Relaxed structures: Os(0001) on AlF3(01−12) (rhombohedral trifluoride structure)

The metal film is strained to fit the substrate, and the learned potential PET-MAD placed it. DFT then relaxed the substrate's upper half and the film's two nearest planes, with the rest of the film rigid.

The interface (24 Al, 72 F and 56 Os atoms), relaxed in r2SCAN+rVV10:
152
Lattice="4.8015 0 0 0 20.0088 0 0 0 30.0654" pbc="T T F"
F 2.884 2.199 5.5
F 2.884 7.201 5.5
F 2.884 12.204 5.5
F 2.884 17.206 5.5
F 1.29 0.629 6.813
F 1.29 5.631 6.813
F 1.29 10.633 6.813
F 1.29 15.635 6.813
F 0.893 3.173 6.856
F 0.893 8.175 6.856
F 0.893 13.177 6.856
F 0.893 18.179 6.856
Al 2.368 2.1 7.082
Al 2.368 7.102 7.082
Al 2.368 12.104 7.082
Al 2.368 17.106 7.082
Al 0.002 4.584 7.382
Al 0.002 9.586 7.382
Al 0.002 14.588 7.382
Al 0.002 19.59 7.382
F 3.769 0.99 7.54
F 3.769 5.992 7.54
F 3.769 10.994 7.54
F 3.769 15.997 7.54
F 3.357 3.596 7.564
F 3.357 8.598 7.564
F 3.357 13.6 7.564
F 3.357 18.602 7.564
F 1.941 2.004 8.924
F 1.941 7.006 8.924
F 1.941 12.009 8.924
F 1.941 17.011 8.924
F 0.547 4.514 9.027
F 0.547 9.516 9.027
F 0.547 14.518 9.027
F 0.547 19.52 9.027
F 3.358 0.427 10.357
F 3.844 2.929 10.357
F 3.358 5.43 10.357
F 3.844 7.931 10.357
F 3.358 10.432 10.357
F 3.844 12.933 10.357
F 3.358 15.434 10.357
F 3.844 17.935 10.357
Al 2.401 1.911 10.707
Al 0 4.412 10.707
Al 2.401 6.913 10.707
Al 0 9.414 10.707
Al 2.401 11.915 10.707
Al 0 14.417 10.707
Al 2.401 16.918 10.707
Al 0 19.419 10.707
F 0.959 0.899 11.059
F 1.448 3.389 11.066
F 0.96 5.899 11.064
F 1.444 8.389 11.065
F 0.961 10.9 11.062
F 1.44 13.392 11.062
F 0.961 15.904 11.063
F 1.444 18.396 11.061
F 2.902 1.772 12.428
F 2.905 6.815 12.431
F 2.894 11.863 12.431
F 2.953 16.836 12.381
F 4.346 4.31 12.462
F 4.345 9.309 12.463
F 4.33 14.304 12.458
F 4.334 19.349 12.457
F 1.421 15.302 13.738
F 0.907 17.687 13.699
F 0.972 2.69 13.818
F 1.413 10.348 13.819
F 1.414 5.302 13.89
F 1.001 7.753 13.909
F 1.407 0.252 13.957
F 0.969 12.777 13.974
Al 2.374 16.754 14.037
Al 2.42 1.696 14.14
Al 2.439 6.733 14.147
Al 2.422 11.778 14.146
Al 4.798 4.191 14.226
Al 0.005 9.261 14.229
Al 4.781 14.296 14.229
Al 4.762 19.173 14.225
F 3.331 3.155 14.523
F 3.769 10.72 14.531
F 3.739 15.758 14.493
F 3.232 18.216 14.476
F 3.795 0.661 14.58
F 3.787 5.669 14.562
F 3.378 8.178 14.556
F 3.357 13.226 14.566
F 0.544 4.015 15.831
F 0.556 9.277 15.843
F 0.526 14.471 15.838
F 0.485 18.778 15.804
Os 0.461 1.013 18.001
Os 2.824 2.316 17.97
Os 0.439 3.86 17.982
Os 2.831 5.367 17.984
Os 0.464 6.699 18.002
Os 2.834 8.044 17.987
Os 0.441 9.538 17.982
Os 2.823 11.087 17.967
Os 0.464 12.388 18.003
Os 2.833 13.812 18.003
Os 0.445 15.239 17.976
Os 2.821 16.698 17.957
Os 0.439 18.174 17.971
Os 2.83 19.609 17.998
Os 3.626 0.993 20.038
Os 1.238 2.426 20.015
Os 3.627 3.839 20.016
Os 1.237 5.267 20.023
Os 3.629 6.702 20.04
Os 1.237 8.137 20.024
Os 3.628 9.569 20.016
Os 1.24 10.978 20.013
Os 3.627 12.411 20.039
Os 1.231 13.85 20.029
Os 3.628 15.296 20.02
Os 1.237 16.709 19.994
Os 3.627 18.119 20.018
Os 1.231 19.562 20.026
Os 0.441 0.986 22.127
Os 2.842 2.415 22.127
Os 0.441 3.845 22.127
Os 2.842 5.274 22.127
Os 0.441 6.703 22.127
Os 2.842 8.132 22.127
Os 0.441 9.561 22.127
Os 2.842 10.991 22.127
Os 0.441 12.42 22.127
Os 2.842 13.849 22.127
Os 0.441 15.278 22.127
Os 2.842 16.707 22.127
Os 0.441 18.137 22.127
Os 2.842 19.566 22.127
Os 3.642 0.986 24.282
Os 1.241 2.415 24.282
Os 3.642 3.845 24.282
Os 1.241 5.274 24.282
Os 3.642 6.703 24.282
Os 1.241 8.132 24.282
Os 3.642 9.561 24.282
Os 1.241 10.991 24.282
Os 3.642 12.42 24.282
Os 1.241 13.849 24.282
Os 3.642 15.278 24.282
Os 1.241 16.707 24.282
Os 3.642 18.137 24.282
Os 1.241 19.566 24.282

The substrate's slab alone (24 Al and 72 F atoms), relaxed in r2SCAN+rVV10:
96
Lattice="4.8015 0 0 0 20.0088 0 0 0 30.0654" pbc="T T F"
F 2.884 2.199 5.5
F 2.884 7.201 5.5
F 2.884 12.204 5.5
F 2.884 17.206 5.5
F 1.29 0.629 6.813
F 1.29 5.631 6.813
F 1.29 10.633 6.813
F 1.29 15.635 6.813
F 0.893 3.173 6.856
F 0.893 8.175 6.856
F 0.893 13.177 6.856
F 0.893 18.179 6.856
Al 2.368 2.1 7.082
Al 2.368 7.102 7.082
Al 2.368 12.104 7.082
Al 2.368 17.106 7.082
Al 0.002 4.584 7.382
Al 0.002 9.586 7.382
Al 0.002 14.588 7.382
Al 0.002 19.59 7.382
F 3.769 0.99 7.54
F 3.769 5.992 7.54
F 3.769 10.994 7.54
F 3.769 15.997 7.54
F 3.357 3.596 7.564
F 3.357 8.598 7.564
F 3.357 13.6 7.564
F 3.357 18.602 7.564
F 1.941 2.004 8.924
F 1.941 7.006 8.924
F 1.941 12.009 8.924
F 1.941 17.011 8.924
F 0.547 4.514 9.027
F 0.547 9.516 9.027
F 0.547 14.518 9.027
F 0.547 19.52 9.027
F 3.358 0.427 10.357
F 3.844 2.929 10.357
F 3.358 5.43 10.357
F 3.844 7.931 10.357
F 3.358 10.432 10.357
F 3.844 12.933 10.357
F 3.358 15.434 10.357
F 3.844 17.935 10.357
Al 2.401 1.911 10.707
Al 0 4.412 10.707
Al 2.401 6.913 10.707
Al 0 9.414 10.707
Al 2.401 11.915 10.707
Al 0 14.417 10.707
Al 2.401 16.918 10.707
Al 0 19.419 10.707
F 0.966 0.895 11.068
F 1.444 3.383 11.068
F 0.966 5.898 11.068
F 1.444 8.385 11.068
F 0.966 10.9 11.068
F 1.444 13.387 11.068
F 0.966 15.902 11.068
F 1.444 18.39 11.068
F 2.958 1.808 12.387
F 2.958 6.811 12.387
F 2.958 11.813 12.387
F 2.958 16.815 12.387
F 4.345 4.319 12.489
F 4.345 9.321 12.489
F 4.345 14.323 12.489
F 4.345 19.325 12.489
F 0.964 2.727 13.85
F 0.964 7.729 13.849
F 0.964 12.731 13.85
F 0.964 17.733 13.849
F 1.375 0.33 13.872
F 1.375 5.332 13.872
F 1.375 10.334 13.872
F 1.375 15.336 13.872
Al 2.411 1.738 14.03
Al 2.411 6.74 14.03
Al 2.411 11.742 14.03
Al 2.411 16.744 14.03
Al 4.777 4.222 14.332
Al 4.777 9.225 14.332
Al 4.777 14.227 14.332
Al 4.777 19.229 14.332
F 3.696 0.689 14.601
F 3.303 3.148 14.559
F 3.696 5.692 14.601
F 3.303 8.15 14.559
F 3.696 10.694 14.601
F 3.303 13.152 14.559
F 3.696 15.696 14.601
F 3.303 18.154 14.559
F 0.492 4.124 15.913
F 0.492 9.127 15.913
F 0.492 14.129 15.913
F 0.492 19.131 15.913

The strained film alone (56 Os atoms), relaxed in r2SCAN+rVV10:
56
Lattice="4.8015 0 0 0 20.0088 0 0 0 30.0654" pbc="T T F"
Os 0.778 1.046 18.345
Os 3.179 2.475 18.345
Os 0.778 3.904 18.345
Os 3.179 5.333 18.345
Os 0.778 6.762 18.345
Os 3.179 8.191 18.345
Os 0.778 9.621 18.345
Os 3.179 11.05 18.345
Os 0.778 12.479 18.345
Os 3.179 13.908 18.345
Os 0.778 15.338 18.345
Os 3.179 16.767 18.345
Os 0.778 18.196 18.345
Os 3.179 19.625 18.345
Os 3.974 1.045 20.388
Os 1.573 2.474 20.388
Os 3.974 3.904 20.388
Os 1.573 5.333 20.388
Os 3.974 6.762 20.388
Os 1.573 8.191 20.388
Os 3.974 9.62 20.388
Os 1.573 11.05 20.388
Os 3.974 12.479 20.388
Os 1.573 13.908 20.388
Os 3.974 15.337 20.388
Os 1.573 16.766 20.388
Os 3.974 18.196 20.388
Os 1.573 19.625 20.388
Os 0.787 1.046 22.488
Os 3.188 2.475 22.488
Os 0.787 3.904 22.488
Os 3.188 5.333 22.488
Os 0.787 6.763 22.488
Os 3.188 8.192 22.488
Os 0.787 9.621 22.488
Os 3.188 11.05 22.488
Os 0.787 12.479 22.488
Os 3.188 13.908 22.488
Os 0.787 15.338 22.488
Os 3.188 16.767 22.488
Os 0.787 18.196 22.488
Os 3.188 19.625 22.488
Os 3.988 1.046 24.643
Os 1.587 2.475 24.643
Os 3.988 3.904 24.643
Os 1.587 5.333 24.643
Os 3.988 6.763 24.643
Os 1.587 8.192 24.643
Os 3.988 9.621 24.643
Os 1.587 11.05 24.643
Os 3.988 12.479 24.643
Os 1.587 13.909 24.643
Os 3.988 15.338 24.643
Os 1.587 16.767 24.643
Os 3.988 18.196 24.643
Os 1.587 19.625 24.643
